Relaxed crystal structures

Rb2AuBr (Fm-3m), relaxed in r2SCAN+rVV10:
{"group": "Fm-3m", "cell": {"a": 8.139}, "sites": [["Au", "4a", 0, 0, 0], ["Br", "4b", 0.5, 0.5, 0.5], ["Rb", "8c", 0.25, 0.25, 0.25]]}

RbTl3Br4 (Pm-3m), no spin, relaxed in r2SCAN+rVV10:
{"group": "Pm-3m", "cell": {"a": 6.653}, "sites": [["Rb", "1a", 0, 0, 0], ["Tl", "3c", 0, 0.5, 0.5], ["Br", "1b", 0.5, 0.5, 0.5], ["Br", "3d", 0.5, 0, 0]]}

RbHg2Br5 (I4/mcm), no spin, relaxed in r2SCAN+rVV10:
{"group": "I4/mcm", "cell": {"a": 8.478, "c": 15.488}, "sites": [["Rb", "4a", 0, 0, 0.25], ["Br", "4c", 0, 0, 0], ["Hg", "8h", 0.1749, 0.6749, 0], ["Br", "16l", 0.1594, 0.6594, 0.1573]]}

RbTaBr6 (R-3), relaxed in r2SCAN+rVV10:
{"group": "R-3", "cell": {"a": 9.913, "c": 8.931}, "sites": [["Ta", "3a", 0, 0, 0], ["Rb", "3b", 0, 0, 0.5], ["Br", "18f", 0.174, 0.2284, 0.1637]]}

RbTlAu2Br6 (Cm), no spin, relaxed in r2SCAN+rVV10:
{"group": "Im", "cell": {"a": 8.144, "b": 7.226, "c": 11.037, "beta": 101.19}, "sites": [["Au", "2a", 0, 0, 0], ["Au", "2a", 0.004, 0, 0.4999], ["Rb", "2a", 0.5024, 0, 0.2701], ["Tl", "2a", 0.4964, 0, 0.7189], ["Br", "4b", 0.2202, 0.2427, 0.0401], ["Br", "4b", 0.7781, 0.2398, 0.9613], ["Br", "2a", 0.9219, 0, 0.276], ["Br", "2a", 0.0907, 0, 0.724]]}

RbAuI2Br (C2/m), relaxed in r2SCAN+rVV10:
{"group": "I2/m", "cell": {"a": 8.417, "b": 7.89, "c": 11.195, "beta": 96.26}, "sites": [["Au", "2a", 0, 0, 0], ["Au", "2c", 0, 0, 0.5], ["Rb", "4i", 0.5232, 0, 0.257], ["I", "8j", 0.2278, 0.2383, 0.0311], ["Br", "4i", 0.9375, 0, 0.2813]]}

RbAuI2Br (C2/m), no spin, relaxed in r2SCAN+rVV10:
{"group": "C2/m", "cell": {"a": 13.286, "b": 7.907, "c": 8.388, "beta": 123.04}, "sites": [["Rb", "4i", 0.2439, 0, 0.767], ["Au", "2a", 0, 0, 0], ["Au", "2d", 0, 0.5, 0.5], ["I", "8j", 0.03, 0.262, 0.3018], ["Br", "4i", 0.2187, 0, 0.1584]]}

RbTlHg2Br6 (P21/m), no spin, relaxed in r2SCAN+rVV10:
{"group": "P2_1/m", "cell": {"a": 7.729, "b": 10.944, "c": 7.616, "beta": 90.01}, "sites": [["Hg", "2c", 0, 0, 0.5], ["Hg", "2b", 0.5, 0, 0], ["Rb", "2e", 0.0739, 0.25, 0.9761], ["Tl", "2e", 0.5733, 0.25, 0.5207], ["Br", "2e", 0.4954, 0.25, 0.1002], ["Br", "2e", 0.9794, 0.25, 0.4138], ["Br", "4f", 0.2915, 0.044, 0.6753], ["Br", "4f", 0.2122, 0.9599, 0.1797]]}

RbTlHg2Br6 (P21/m), relaxed in r2SCAN+rVV10:
{"group": "P2_1/m", "cell": {"a": 8.296, "b": 11.39, "c": 6.867, "beta": 90.44}, "sites": [["Hg", "2c", 0, 0, 0.5], ["Hg", "2b", 0.5, 0, 0], ["Rb", "2e", 0.1128, 0.25, 0.9513], ["Tl", "2e", 0.6169, 0.25, 0.5458], ["Br", "2e", 0.5179, 0.25, 0.0846], ["Br", "2e", 1.0021, 0.25, 0.4262], ["Br", "4f", 0.3384, 0.0415, 0.6863], ["Br", "4f", 0.1652, 0.963, 0.1896]]}

RbTlAu2Br6 (P21/m), relaxed in r2SCAN+rVV10:
{"group": "P2_1/m", "cell": {"a": 8.103, "b": 7.248, "c": 11.04, "beta": 100.75}, "sites": [["Au", "2e", 0.7406, 0.75, 0.7452], ["Au", "2e", 0.7578, 0.75, 0.2511], ["Rb", "2e", 0.2512, 0.75, 0.0169], ["Tl", "2e", 0.2478, 0.75, 0.4688], ["Br", "4f", 0.9627, 0.9909, 0.784], ["Br", "4f", 0.5189, 0.9903, 0.7067], ["Br", "2e", 0.676, 0.75, 0.0271], ["Br", "2e", 0.8418, 0.75, 0.4745]]}
